Relaxed structures from a DFT study of these cases:
- an O vacancy with added N near the interface of amorphous SiO2 on amorphous InGaZnO4 (model 2)
- an O vacancy near the interface of amorphous SiO2 on amorphous InGaZnO4 (model 2)

They can include metastable forms and reference structures, such as a clean host or a free molecule. Learned potentials proposed many of the starting structures, and made any amorphous part.

A periodic cell (Ga20In20NO149Si35Zn20, net moment 1 μB), relaxed in r2SCAN:
245
Lattice="11 0 0 0 11 0 0 0 26.7144" pbc="T T T"
O 6.893 1.38 0.042
O 1.301 7.041 0.11
Zn 8.879 1.206 0.222
O 3.559 9.092 0.209
In 10.953 9.094 0.3
O 7.179 3.865 0.529
Zn 10.573 3.431 0.576
Zn 5.747 0.1 0.762
O 6.622 6.877 0.792
O 6.769 9.497 0.855
O 9.624 10.628 0.977
Ga 2.546 10.587 1.091
Zn 0.195 6.122 1.501
O 4.192 0.226 1.741
Zn 2.265 2.61 1.653
O 3.87 6.17 1.681
Zn 2.839 7.776 1.667
O 9.379 2.459 1.761
O 0.868 4.157 1.917
O 9.114 5.438 1.925
O 1.544 9.219 1.88
O 1.506 0.897 2.056
N 10.07 8.075 2.092
In 8.348 9.514 2.355
Zn 10.456 0.872 2.455
In 5.625 6.842 2.69
In 7.904 3.669 2.773
O 1.499 6.797 2.904
O 4.241 8.5 3.02
O 3.299 3.262 3.067
Ga 9.059 6.801 3.217
In 2.876 5.255 3.33
Ga 4.69 10.223 3.325
O 6.6 2.142 3.445
O 7.476 7.777 3.437
O 6.483 5.069 3.489
Ga 0.471 8.322 3.476
O 8.964 0.057 3.573
O 6.485 10.304 3.716
In 0.174 3.601 3.85
Zn 4.766 2.408 3.942
Zn 1.878 0.603 4.059
O 0.262 1.622 4.28
O 3.788 0.455 4.386
O 9.291 4.075 4.411
Ga 7.344 0.816 4.498
O 4.337 6.245 4.526
O 10.282 7.091 4.588
O 0.717 9.859 4.553
O 1.579 4.647 5.138
Zn 6.854 8.709 5.137
Zn 10.085 0.127 5.189
Ga 5.794 5.129 5.233
O 4.597 3.627 5.572
Ga 3.65 7.635 5.599
O 1.813 7.743 5.646
O 8.649 1.375 5.74
O 4.925 9.012 5.819
O 6.619 6.764 6.103
O 8.295 9.597 6.095
O 6.149 0.977 6.215
Ga 2.827 3.599 6.164
O 7.083 4.242 6.345
In 0.277 6.316 6.25
O 2.496 1.775 6.374
In 9.093 3.296 6.417
Ga 1.099 9.416 6.409
In 4.228 0.132 6.462
O 0.045 10.958 6.896
Zn 6.153 2.738 7.227
O 9.567 5.32 7.163
O 4.006 6.698 7.17
O 2.676 9.896 7.247
Zn 7.837 0.424 7.331
Ga 7.741 5.822 7.262
Ga 0.945 1.461 7.407
O 10.953 3.017 7.426
Zn 5.613 7.774 7.474
O 10.873 8.325 7.487
Ga 9.055 8.858 7.565
O 2.813 4.115 7.919
O 8.033 2.32 8.136
O 1.073 6.08 8.283
O 8.195 7.42 8.326
Ga 2.968 5.936 8.431
O 4.43 0.624 8.571
Zn 3.34 2.473 8.849
Zn 0.075 4.438 8.766
O 8.372 10.142 8.782
O 5.405 3.078 8.979
O 7.173 5.27 9.02
O 5.441 8.797 9.004
O 1.667 1.396 9.106
In 3.543 9.726 9.149
Ga 0.652 7.834 9.259
O 2.569 7.777 9.598
Ga 8.585 2.714 9.819
Ga 8.699 6.18 9.78
Ga 5.658 4.657 9.899
O 4.137 5.727 9.879
Zn 9.813 10.587 10.036
O 0.467 9.576 10.068
O 9.945 1.519 10.172
O 9.47 4.392 10.169
O 10.305 7.074 10.245
In 7.028 8.959 10.289
In 5.29 1.355 10.398
Ga 0.685 1.976 10.516
O 3.685 2.632 10.833
O 1.03 3.812 10.802
O 3.481 10.58 11.049
O 7.342 2.152 11.107
Ga 3.673 7.094 11.159
O 7.862 7.126 11.154
O 6.081 10.632 11.309
O 8.709 9.744 11.529
Ga 2.741 3.919 11.633
O 5.925 4.738 11.732
In 1.568 10.112 11.742
Zn 10.558 4.676 11.914
O 5.293 7.873 11.852
O 0.892 1.096 12.1
O 2.947 5.685 12.25
In 9.651 7.946 12.227
O 2.706 8.27 12.332
In 7.615 0.399 12.448
Zn 6.924 3.393 12.676
In 4.4 9.659 12.744
In 6.681 6.417 12.751
O 10.761 6.3 12.858
Zn 1.445 7.043 13.184
O 0.291 9.066 13.3
O 2.597 3.398 13.406
O 6.175 1.847 13.498
O 8.08 4.737 13.543
O 10.348 3.47 13.616
O 8.156 7.578 13.817
O 2.428 10.516 13.802
O 8.978 0.727 13.856
In 0.956 2.093 13.884
O 5.607 10.476 14.188
In 3.448 5.061 14.257
O 5.268 6.204 14.395
Si 1.131 9.857 14.478
Si 9.178 4.098 14.582
Si 5.609 0.991 14.762
O 0.161 0.065 15.008
O 2.159 6.484 15.089
Si 9.521 10.978 15.146
O 4.152 1.522 15.253
Si 8.16 8.101 15.345
O 8.958 9.49 15.333
O 8.305 3.022 15.432
O 4.022 8.223 15.607
O 1.631 2.466 15.735
Si 5.293 7.221 15.691
O 1.435 8.91 15.746
O 9.85 5.008 15.774
O 6.594 8.134 15.788
Si 2.516 7.758 16.041
O 6.597 1.144 16.053
Si 3.153 2.399 16.148
O 3.86 3.974 16.16
O 9.187 0.775 16.503
Si 7.987 1.85 16.489
O 8.858 7.233 16.5
O 5.095 6.208 16.945
Si 9.374 5.833 17.089
Si 4.638 4.738 17.421
O 2.542 7.508 17.625
O 3.152 1.936 17.687
O 5.892 3.864 17.858
O 8.196 5.069 17.899
O 7.974 2.417 18.001
O 10.506 6.17 18.2
O 0.739 0.777 18.477
Si 7.379 3.819 18.504
O 3.623 4.846 18.648
Si 2.022 1.763 18.822
Si 2.559 7.928 19.183
O 1.41 3.184 19.29
O 2.963 9.469 19.433
O 9.873 9.767 19.364
Si 10.86 0.051 19.646
Si 10.846 6.553 19.743
O 1.112 7.549 19.768
O 2.906 1.081 20.005
O 3.628 7.062 20.014
O 7.343 3.831 20.114
Si 3.799 5.472 20.14
O 9.917 1.127 20.434
O 0.147 5.157 20.532
O 9.708 7.419 20.528
Si 2.579 10.595 20.546
Si 1.279 4.002 20.68
O 5.274 5.283 20.694
Si 9.321 8.983 20.72
O 0.983 10.521 20.706
O 2.68 4.745 21.044
O 7.739 9.023 21.126
Si 6.487 4.458 21.338
O 0.997 2.891 21.821
Si 9.408 0.595 21.889
O 9.861 9.988 21.944
O 3.274 10.402 21.963
O 7.792 0.511 22.052
O 5.822 3.296 22.242
O 7.4 5.483 22.162
Si 7.3 9.977 22.396
O 5.714 9.823 22.503
O 10.034 1.574 23.005
Si 4.418 10.587 23.067
Si 0.468 2.308 23.219
O 4.846 1.114 23.353
O 9.617 4.969 23.431
O 8.841 7.377 23.445
Si 8.249 5.858 23.479
Si 5.256 2.649 23.591
O 7.924 9.696 23.885
O 1.373 1.228 24.04
O 3.883 3.349 24.169
O 0.507 3.529 24.27
O 0.904 6.07 24.413
O 3.87 9.93 24.433
Si 10.768 4.925 24.539
Si 8.922 8.58 24.529
O 6.395 2.848 24.731
O 7.419 5.58 24.806
O 3.151 7.378 24.937
O 10.359 9.023 25.039
Si 3.994 8.672 25.437
Si 2.038 6.37 25.539
O 5.582 8.304 25.461
Si 1.147 1.242 25.661
Si 3.409 3.493 25.706
O 2.733 4.932 25.949
O 8.191 8.023 25.921
O 10.165 4.939 26.075
O 10.711 1.805 26.156
O 2.312 2.353 26.259
O 1.491 10.788 26.263
Si 6.296 2.861 26.355
Si 6.713 8.204 26.59
O 4.693 3.125 26.661
In 8.162 5.622 26.701

A periodic cell (Ga20In20NO149Si35Zn20, charge +4, net moment 1 μB), relaxed in HSE06:
245
Lattice="11 0 0 0 11 0 0 0 26.7144" pbc="T T T"
O 4.684 3.445 0.029
In 8.334 5.599 0.006
O 3.473 9.036 0.102
O 1.383 6.927 0.183
O 6.597 1.504 0.372
Zn 10.666 3.111 0.436
Zn 8.391 1.098 0.521
O 7.206 3.948 0.687
O 6.984 7.028 0.792
O 6.556 9.53 0.785
O 9.349 10.527 0.947
Ga 2.664 10.46 1.045
N 0.457 8.827 1.109
Zn 5.577 0.149 1.272
O 3.857 0.797 1.353
Zn 0.379 5.74 1.4
Zn 2.951 7.625 1.432
Zn 2.527 2.241 1.6
O 9.358 2.316 1.679
O 0.895 3.849 1.806
O 9.44 5.828 1.85
O 4.19 6.2 1.787
O 10.742 8.456 1.919
O 1.29 0.458 1.951
In 7.95 9.495 2.383
Zn 10.356 0.745 2.489
In 5.978 6.632 2.588
O 3.123 9.3 2.649
In 7.949 3.438 2.738
O 1.597 6.691 2.829
O 3.13 3.195 3.156
In 3.064 5.225 3.276
O 6.178 10.514 3.275
O 7.64 7.737 3.481
O 6.532 2.211 3.562
O 7.072 5.182 3.63
Ga 8.977 6.082 3.643
O 8.79 10.933 3.564
Ga 4.462 9.948 3.73
In 0.432 3.447 3.815
Zn 1.785 0.264 3.893
Zn 4.623 2.299 3.994
Ga 0.914 7.85 4.08
O 0.237 1.466 4.204
O 9.47 4.162 4.157
O 3.686 0.479 4.455
Ga 7.215 0.778 4.52
O 4.543 6.174 4.46
O 10.355 6.917 4.612
O 0.746 9.623 4.628
O 4.939 8.848 5.146
O 1.618 4.617 5.171
Zn 10.001 10.994 5.216
Ga 5.912 5.056 5.28
Zn 6.961 8.399 5.364
O 4.632 3.642 5.549
O 1.947 7.515 5.625
O 8.623 1.348 5.68
Ga 3.833 7.475 5.687
O 8.367 9.511 6.079
O 6.129 0.855 6.191
Ga 2.894 3.686 6.242
O 6.616 6.642 6.173
O 7.17 4.126 6.338
In 9.158 3.186 6.425
In 0.326 6.134 6.384
O 2.547 1.88 6.529
Ga 1.168 9.466 6.533
In 4.099 0.386 6.577
O 0.153 0.009 6.848
O 9.563 5.194 6.942
Ga 7.83 5.737 7.25
O 2.872 9.757 7.161
Zn 6.253 2.677 7.302
O 4.063 6.666 7.263
Zn 7.863 0.359 7.366
Ga 0.957 1.509 7.494
O 10.982 3.048 7.46
O 10.986 8.326 7.489
Ga 9.132 8.821 7.604
O 2.875 4.203 7.985
O 8.08 2.252 8.143
O 8.427 7.265 8.236
Zn 5.668 6.992 8.311
O 1.016 6.027 8.371
Ga 2.912 6.012 8.542
O 4.428 0.604 8.638
O 8.442 10.092 8.759
Zn 3.326 2.546 8.939
O 6.912 5.495 8.947
O 5.439 3.04 8.993
Zn 0.124 4.353 8.962
O 5.563 8.741 8.988
O 1.674 1.466 9.178
In 3.677 9.65 9.18
Ga 0.646 7.889 9.347
O 2.554 7.763 9.566
Ga 8.711 6.227 9.827
Ga 8.559 2.657 9.869
O 4.261 5.882 9.862
Ga 5.598 4.568 10.002
O 9.363 4.417 10.093
O 0.476 9.635 10.086
Zn 9.756 10.561 10.142
O 9.946 1.507 10.191
O 10.292 7.145 10.301
In 5.259 1.363 10.487
In 6.934 8.96 10.501
Ga 0.66 1.934 10.617
O 3.783 2.815 10.857
O 0.967 3.796 10.851
O 7.31 2.144 11.133
O 3.493 10.522 11.062
O 7.833 7.114 11.174
Ga 3.716 7.072 11.289
O 6.05 10.673 11.352
O 8.644 9.737 11.59
Ga 2.67 3.897 11.75
O 5.984 4.747 11.764
In 1.578 10.111 11.774
O 5.316 7.921 11.917
Zn 10.526 4.653 12.051
O 0.954 1.104 12.183
O 2.995 5.649 12.285
In 9.636 7.963 12.306
O 2.695 8.245 12.342
In 7.515 0.371 12.599
Zn 6.954 3.393 12.737
In 6.703 6.4 12.835
O 10.771 6.324 12.856
In 4.33 9.651 12.874
Zn 1.427 7.07 13.305
O 0.303 9.072 13.307
O 6.155 1.884 13.543
O 2.52 3.423 13.491
O 8.118 4.735 13.559
O 10.331 3.43 13.655
O 8.147 7.6 13.833
O 2.441 10.47 13.826
O 8.974 0.697 13.882
In 0.927 2.08 14.011
O 5.659 10.526 14.162
In 3.428 5.062 14.358
O 5.244 6.229 14.401
Si 1.122 9.853 14.512
Si 9.179 4.088 14.636
Si 5.61 1.019 14.815
O 0.16 0.077 15.011
O 2.162 6.509 15.148
Si 9.513 10.971 15.189
O 4.143 1.513 15.271
Si 8.138 8.111 15.377
O 8.987 9.471 15.362
O 8.304 3.026 15.482
O 4 8.266 15.566
Si 5.27 7.263 15.694
O 1.671 2.473 15.817
O 9.887 5.023 15.759
O 6.563 8.187 15.758
O 1.405 8.906 15.769
O 6.601 1.155 16.088
Si 2.522 7.797 16.102
Si 3.196 2.408 16.212
O 3.914 3.977 16.188
O 9.184 0.779 16.531
O 8.768 7.182 16.502
Si 7.986 1.856 16.55
O 5.046 6.262 16.937
Si 9.438 5.847 17.087
Si 4.686 4.776 17.448
O 3.242 1.957 17.742
O 2.605 7.62 17.68
O 6.002 3.986 17.827
O 8.383 5.032 17.991
O 7.967 2.412 18.056
O 10.636 6.297 18.067
O 0.796 0.825 18.385
Si 7.448 3.851 18.546
O 3.688 4.84 18.681
Si 2.045 1.811 18.813
O 9.877 9.851 19.127
O 1.4 3.239 19.21
Si 2.614 7.97 19.263
Si 10.863 0.102 19.501
Si 10.854 6.635 19.643
O 3.021 9.495 19.588
O 1.154 7.569 19.807
O 2.849 1.137 20.049
O 3.691 7.061 20.035
O 7.344 3.889 20.148
Si 3.776 5.468 20.179
O 9.923 1.178 20.294
O 9.642 7.5 20.303
O 0.043 5.211 20.411
Si 9.228 9.056 20.418
Si 1.19 4.08 20.57
O 0.91 10.542 20.617
Si 2.509 10.658 20.597
O 7.617 9.165 20.684
O 5.165 5.146 20.866
O 2.558 4.825 21.007
Si 6.479 4.422 21.395
Si 9.373 0.604 21.706
O 0.863 2.989 21.716
O 9.71 9.979 21.717
O 7.754 0.608 21.814
Si 7.12 10.098 21.934
O 5.522 10.096 21.961
O 3.048 10.588 22.105
O 7.301 5.501 22.247
O 6.028 3.191 22.341
O 10.066 1.453 22.907
Si 4.397 10.67 22.953
Si 0.44 2.294 23.07
O 8.816 7.377 23.336
O 7.529 9.62 23.446
O 4.895 1.11 23.501
O 9.52 4.924 23.487
Si 8.208 5.887 23.496
Si 5.381 2.625 23.671
O 1.513 1.305 23.829
O 0.435 3.441 24.228
O 4.038 3.434 24.168
Si 8.67 8.743 24.153
O 4.11 9.836 24.309
O 10.087 9.445 24.416
Si 10.708 4.83 24.53
O 0.749 6.063 24.458
O 2.968 7.465 24.8
O 6.45 2.836 24.909
O 7.476 5.731 24.915
Si 3.972 8.621 25.318
Si 1.438 1.328 25.433
Si 1.964 6.402 25.459
O 5.458 8.011 25.536
Si 3.489 3.638 25.65
O 8.118 8.429 25.686
O 2.743 5.027 25.841
O 10.902 1.519 26.019
In 10.642 10.336 26.049
O 1.726 10.831 26.03
O 2.412 2.454 26.142
O 10.199 4.728 26.108
Si 6.225 2.983 26.503
Si 6.721 8.265 26.468

A periodic cell (Ga20In20NO149Si35Zn20, charge +3, net moment 2 μB), relaxed in HSE06:
245
Lattice="11 0 0 0 11 0 0 0 26.7144" pbc="T T T"
O 3.436 9.008 0.035
O 1.55 6.826 0.109
Zn 8.852 1.298 0.236
O 6.922 1.45 0.303
Zn 10.862 3.321 0.567
O 7.198 3.926 0.653
O 6.981 6.963 0.77
O 6.667 9.47 0.875
O 9.424 10.611 0.989
Ga 2.752 10.441 1.064
Zn 5.839 0.192 1.276
O 4.059 0.688 1.269
N 10.736 8.287 1.267
Zn 0.323 5.999 1.403
Zn 2.923 7.634 1.397
Zn 2.795 2.128 1.624
O 4.176 6.208 1.739
O 9.522 2.454 1.759
O 1.001 4.158 1.943
O 9.376 5.721 1.89
O 1.466 0.555 1.999
Zn 10.444 0.76 2.44
O 10.385 8.589 2.412
In 8.11 9.516 2.433
In 5.945 6.636 2.57
O 3.186 9.309 2.608
In 7.98 3.465 2.707
O 1.582 6.835 2.822
O 3.294 3.202 3.09
In 2.946 5.21 3.125
O 6.259 10.511 3.321
O 7.613 7.729 3.487
O 8.856 0.002 3.603
O 6.595 2.215 3.551
O 7.018 5.178 3.624
Ga 8.907 6.131 3.657
Ga 4.51 9.977 3.688
In 0.326 3.513 3.797
Zn 1.836 0.351 3.939
Zn 4.717 2.333 4.028
Ga 0.794 7.963 4.034
O 0.271 1.531 4.2
O 9.408 4.2 4.261
O 3.744 0.506 4.442
O 4.455 6.118 4.428
Ga 7.271 0.782 4.519
O 10.308 6.928 4.639
O 0.764 9.722 4.66
O 1.608 4.624 5.138
O 4.887 8.824 5.098
Zn 10.08 0.125 5.197
Ga 5.873 5.072 5.258
Zn 6.891 8.427 5.338
O 4.657 3.617 5.616
Ga 3.752 7.45 5.6
O 1.87 7.572 5.602
O 8.633 1.374 5.724
O 8.265 9.538 6.096
O 6.127 0.895 6.191
Ga 2.878 3.697 6.202
O 6.565 6.665 6.179
O 7.161 4.176 6.337
In 0.324 6.147 6.345
In 9.133 3.236 6.422
O 2.528 1.889 6.503
Ga 1.152 9.493 6.537
In 4.102 0.41 6.564
O 0.126 0.037 6.888
O 9.567 5.231 7.04
Ga 7.812 5.771 7.239
O 4.005 6.723 7.226
O 2.849 9.81 7.173
Zn 6.213 2.722 7.276
Zn 7.834 0.39 7.357
Ga 0.948 1.54 7.488
O 10.963 3.072 7.456
O 10.946 8.373 7.498
Ga 9.094 8.86 7.58
O 2.852 4.223 7.947
O 8.043 2.294 8.148
Zn 5.654 7.051 8.198
O 8.369 7.32 8.234
O 1.002 6.066 8.349
Ga 2.892 6.031 8.51
O 4.422 0.634 8.631
O 8.404 10.117 8.775
Zn 3.314 2.588 8.924
Zn 0.063 4.41 8.92
O 6.889 5.54 8.94
O 5.418 3.077 8.993
O 5.533 8.759 8.974
O 1.669 1.494 9.171
In 3.655 9.679 9.162
Ga 0.619 7.908 9.326
O 2.532 7.793 9.567
O 4.212 5.889 9.847
Ga 8.672 6.259 9.808
Ga 8.537 2.687 9.861
Ga 5.58 4.619 9.978
O 9.332 4.449 10.112
O 0.451 9.647 10.096
Zn 9.753 10.596 10.121
O 9.929 1.541 10.188
O 10.269 7.152 10.286
In 6.957 9.011 10.426
In 5.242 1.391 10.47
Ga 0.648 1.973 10.597
O 0.947 3.831 10.835
O 3.746 2.819 10.857
O 3.475 10.548 11.049
O 7.296 2.166 11.133
O 7.812 7.16 11.162
Ga 3.676 7.103 11.253
O 6.041 10.69 11.33
O 8.643 9.768 11.58
Ga 2.647 3.93 11.73
O 5.96 4.779 11.749
In 1.563 10.133 11.768
O 5.282 7.932 11.9
Zn 10.489 4.689 12.009
O 0.93 1.127 12.162
O 2.97 5.681 12.275
In 9.616 7.985 12.288
O 2.672 8.272 12.333
In 7.513 0.401 12.567
Zn 6.92 3.421 12.724
O 10.744 6.345 12.85
In 6.667 6.442 12.809
In 4.33 9.671 12.833
Zn 1.403 7.097 13.287
O 0.292 9.08 13.319
O 6.142 1.894 13.529
O 2.5 3.453 13.477
O 10.302 3.456 13.626
O 8.083 4.759 13.557
O 8.129 7.61 13.83
O 2.429 10.493 13.814
O 8.964 0.71 13.868
In 0.899 2.109 13.977
O 5.633 10.531 14.156
In 3.409 5.091 14.337
O 5.234 6.239 14.408
Si 1.119 9.872 14.51
Si 9.152 4.1 14.614
Si 5.591 1.028 14.796
O 0.147 0.09 15.004
O 2.147 6.538 15.136
O 4.124 1.534 15.246
Si 9.502 10.981 15.171
O 8.966 9.485 15.348
Si 8.143 8.111 15.375
O 8.281 3.026 15.451
O 4.007 8.268 15.608
Si 5.268 7.254 15.714
O 1.636 2.479 15.789
O 9.864 5.01 15.759
O 6.576 8.156 15.796
O 1.42 8.941 15.779
O 6.578 1.162 16.075
Si 2.516 7.81 16.106
Si 3.162 2.418 16.18
O 3.872 3.989 16.176
O 9.165 0.784 16.515
Si 7.969 1.861 16.524
O 8.832 7.209 16.494
O 5.035 6.244 16.951
Si 9.421 5.839 17.085
Si 4.655 4.758 17.445
O 3.205 1.954 17.706
O 2.574 7.593 17.683
O 5.962 3.943 17.813
O 8.303 5.061 17.949
O 7.967 2.425 18.027
O 10.61 6.212 18.109
O 0.783 0.776 18.378
Si 7.416 3.849 18.52
O 3.671 4.805 18.692
Si 2.031 1.772 18.794
O 9.899 9.779 19.149
O 1.381 3.179 19.245
Si 2.599 7.92 19.272
Si 10.859 0.058 19.506
O 3.002 9.443 19.602
Si 10.855 6.553 19.681
O 1.15 7.497 19.823
O 2.875 1.089 19.994
O 3.679 7.013 20.041
O 7.335 3.877 20.122
Si 3.773 5.42 20.195
O 9.895 1.13 20.269
O 9.661 7.436 20.349
Si 9.25 8.995 20.449
O 0.055 5.137 20.462
Si 1.198 3.997 20.624
O 0.916 10.537 20.631
Si 2.516 10.636 20.587
O 7.639 9.069 20.709
O 5.173 5.127 20.875
O 2.572 4.753 21.03
Si 6.49 4.395 21.393
O 7.705 0.537 21.747
Si 9.327 0.575 21.684
O 9.71 9.956 21.729
O 0.903 2.889 21.769
Si 7.117 10.015 21.939
O 5.519 9.918 21.954
O 3.078 10.62 22.083
O 7.345 5.456 22.233
O 6.033 3.152 22.316
O 9.967 1.471 22.873
Si 4.427 10.58 22.933
Si 0.38 2.227 23.119
O 8.802 7.397 23.315
O 5.064 0.972 23.455
O 9.597 4.986 23.467
Si 8.244 5.885 23.48
O 7.557 9.634 23.471
Si 5.441 2.515 23.645
O 1.32 1.174 23.958
O 4.037 3.195 24.152
O 0.395 3.397 24.242
Si 8.701 8.748 24.166
O 4.043 9.761 24.265
O 0.915 5.971 24.407
Si 10.772 4.84 24.523
O 10.116 9.451 24.458
O 3.178 7.283 24.785
O 6.515 2.785 24.86
O 7.508 5.704 24.887
Si 4.022 8.561 25.303
Si 2.131 6.248 25.438
O 5.556 8.109 25.532
Si 1.228 1.238 25.569
Si 3.51 3.406 25.644
O 8.195 8.4 25.717
O 2.843 4.835 25.81
O 10.253 4.812 26.1
O 10.778 1.661 26.19
O 2.375 2.296 26.183
O 1.526 10.744 26.182
In 10.678 9.756 26.31
Si 6.326 2.868 26.466
Si 6.793 8.258 26.513
O 4.736 3.178 26.707
In 8.338 5.56 26.708

A periodic cell (Ga20In20NO149Si35Zn20, charge +3, net moment 2 μB), relaxed in HSE06:
245
Lattice="11 0 0 0 11 0 0 0 26.7144" pbc="T T T"
O 4.743 3.196 -0.002
In 8.348 5.564 0
O 3.447 9.01 0.044
O 1.549 6.832 0.115
Zn 8.835 1.315 0.258
O 6.913 1.452 0.309
Zn 10.87 3.309 0.563
O 7.211 3.926 0.655
O 6.984 6.964 0.774
O 6.695 9.476 0.886
O 9.438 10.632 0.986
Ga 2.769 10.445 1.07
O 10.731 8.296 1.18
Zn 5.853 0.19 1.305
O 4.072 0.696 1.274
Zn 0.336 5.979 1.402
Zn 2.921 7.633 1.402
Zn 2.801 2.134 1.632
O 4.174 6.207 1.741
O 9.526 2.459 1.759
O 1.01 4.138 1.941
O 9.386 5.731 1.89
O 1.475 0.556 1.996
N 10.4 8.595 2.33
Zn 10.452 0.765 2.447
In 8.138 9.496 2.449
In 5.943 6.634 2.571
O 3.192 9.31 2.613
In 7.981 3.465 2.714
O 1.577 6.828 2.822
O 3.303 3.207 3.097
In 2.949 5.213 3.135
O 6.266 10.501 3.33
O 6.597 2.207 3.547
O 7.604 7.718 3.502
O 8.859 0.009 3.6
O 7.013 5.173 3.625
Ga 8.906 6.134 3.656
Ga 4.514 9.976 3.697
In 0.33 3.518 3.802
Zn 1.841 0.354 3.94
Zn 4.723 2.335 4.035
Ga 0.767 7.98 4.007
O 0.276 1.536 4.199
O 9.409 4.203 4.258
O 3.748 0.508 4.443
O 4.455 6.125 4.433
Ga 7.274 0.778 4.521
O 10.298 6.935 4.641
O 0.757 9.737 4.659
O 1.612 4.63 5.141
O 4.883 8.828 5.11
Zn 10.085 0.128 5.198
Ga 5.873 5.076 5.262
Zn 6.885 8.427 5.347
O 4.658 3.62 5.622
Ga 3.74 7.457 5.6
O 1.858 7.588 5.585
O 8.636 1.374 5.725
O 8.263 9.539 6.095
O 6.129 0.898 6.191
Ga 2.878 3.698 6.207
O 6.561 6.664 6.189
O 7.165 4.178 6.336
In 0.323 6.164 6.343
In 9.135 3.237 6.425
O 2.529 1.89 6.504
Ga 1.154 9.491 6.531
In 4.103 0.411 6.566
O 0.127 0.035 6.891
O 9.572 5.233 7.038
Ga 7.816 5.771 7.241
O 3.994 6.726 7.224
O 2.849 9.811 7.172
Zn 6.214 2.725 7.277
Zn 7.835 0.393 7.358
Ga 0.95 1.538 7.491
O 10.965 3.069 7.457
O 10.946 8.372 7.496
Ga 9.095 8.862 7.578
O 2.851 4.223 7.952
O 8.044 2.296 8.149
Zn 5.649 7.05 8.193
O 8.374 7.321 8.234
O 1.002 6.069 8.347
Ga 2.891 6.03 8.512
O 4.425 0.634 8.632
O 8.405 10.118 8.774
Zn 3.316 2.588 8.926
Zn 0.064 4.412 8.915
O 6.892 5.54 8.941
O 5.42 3.079 8.994
O 5.533 8.757 8.973
O 1.672 1.493 9.174
In 3.656 9.679 9.162
Ga 0.62 7.909 9.326
O 2.533 7.793 9.57
O 4.215 5.891 9.845
Ga 8.675 6.26 9.809
Ga 8.54 2.689 9.862
Ga 5.584 4.621 9.978
O 9.336 4.45 10.111
O 0.453 9.648 10.095
Zn 9.755 10.597 10.12
O 9.931 1.542 10.188
O 10.272 7.153 10.288
In 6.957 9.01 10.425
In 5.246 1.393 10.469
Ga 0.65 1.974 10.597
O 0.95 3.832 10.836
O 3.749 2.818 10.859
O 3.477 10.548 11.048
O 7.298 2.168 11.133
O 7.814 7.162 11.162
Ga 3.678 7.105 11.252
O 6.043 10.691 11.33
O 8.645 9.768 11.579
Ga 2.65 3.93 11.731
O 5.962 4.779 11.749
In 1.565 10.135 11.767
O 5.284 7.933 11.899
Zn 10.493 4.691 12.008
O 0.932 1.129 12.163
O 2.973 5.681 12.274
In 9.618 7.986 12.288
O 2.674 8.273 12.334
In 7.517 0.402 12.566
Zn 6.923 3.422 12.723
In 6.67 6.444 12.808
In 4.332 9.672 12.832
O 10.746 6.346 12.851
Zn 1.405 7.098 13.286
O 0.294 9.082 13.318
O 6.147 1.895 13.529
O 2.503 3.454 13.478
O 10.306 3.457 13.626
O 8.086 4.759 13.558
O 8.131 7.611 13.83
O 2.431 10.496 13.814
O 8.964 0.709 13.869
In 0.903 2.111 13.978
O 5.634 10.533 14.156
In 3.412 5.094 14.336
O 5.236 6.241 14.408
Si 1.122 9.874 14.509
Si 9.156 4.101 14.615
Si 5.594 1.029 14.796
O 0.15 0.091 15.004
O 2.15 6.539 15.136
O 4.128 1.538 15.246
Si 9.505 10.98 15.172
Si 8.145 8.111 15.375
O 8.972 9.483 15.35
O 8.287 3.027 15.453
O 4.009 8.271 15.605
Si 5.27 7.257 15.713
O 1.64 2.481 15.79
O 9.869 5.012 15.759
O 6.577 8.161 15.793
O 1.422 8.942 15.778
O 6.582 1.163 16.075
Si 2.518 7.811 16.104
Si 3.166 2.421 16.181
O 3.875 3.993 16.177
O 9.168 0.783 16.516
Si 7.972 1.861 16.525
O 8.828 7.206 16.495
O 5.037 6.248 16.951
Si 9.427 5.84 17.085
Si 4.662 4.761 17.443
O 3.211 1.957 17.706
O 2.578 7.595 17.681
O 5.972 3.949 17.803
O 7.97 2.423 18.029
O 8.318 5.058 17.956
O 10.617 6.222 18.105
O 0.788 0.783 18.38
Si 7.422 3.849 18.519
O 3.685 4.804 18.695
Si 2.038 1.776 18.795
O 9.903 9.787 19.15
O 1.389 3.186 19.244
Si 2.606 7.924 19.269
Si 10.866 0.064 19.508
O 3.01 9.447 19.597
Si 10.861 6.561 19.677
O 1.157 7.502 19.823
O 2.881 1.094 19.995
O 3.687 7.018 20.037
O 7.331 3.876 20.12
Si 3.781 5.425 20.196
O 9.904 1.135 20.276
O 9.667 7.442 20.345
Si 9.257 9 20.449
O 0.059 5.143 20.457
Si 1.204 4.006 20.622
O 0.924 10.539 20.63
Si 2.524 10.638 20.585
O 7.646 9.076 20.713
O 5.177 5.133 20.886
O 2.576 4.763 21.029
Si 6.493 4.393 21.395
Si 9.339 0.577 21.691
O 9.721 9.958 21.73
O 7.718 0.541 21.761
O 0.907 2.901 21.768
Si 7.128 10.019 21.948
O 5.53 9.923 21.965
O 3.087 10.617 22.08
O 7.355 5.446 22.236
O 6.037 3.149 22.317
O 9.985 1.469 22.881
Si 4.432 10.583 22.938
Si 0.394 2.233 23.119
O 8.805 7.388 23.316
O 5.059 0.978 23.461
O 9.606 4.979 23.472
Si 8.252 5.876 23.484
O 7.571 9.631 23.478
Si 5.445 2.519 23.649
O 1.347 1.184 23.951
O 4.046 3.21 24.156
O 0.41 3.398 24.248
Si 8.71 8.736 24.17
O 4.046 9.767 24.27
O 0.92 5.976 24.41
O 10.135 9.426 24.447
Si 10.782 4.84 24.528
O 3.186 7.291 24.793
O 6.52 2.786 24.863
O 7.518 5.697 24.892
Si 4.031 8.568 25.311
Si 2.134 6.26 25.444
O 5.569 8.126 25.54
Si 1.257 1.251 25.562
Si 3.521 3.424 25.648
O 8.208 8.399 25.722
O 2.848 4.848 25.815
O 10.262 4.807 26.104
O 10.794 1.642 26.181
O 2.389 2.31 26.186
O 1.556 10.754 26.172
In 10.672 9.856 26.277
Si 6.33 2.874 26.47
Si 6.806 8.265 26.522
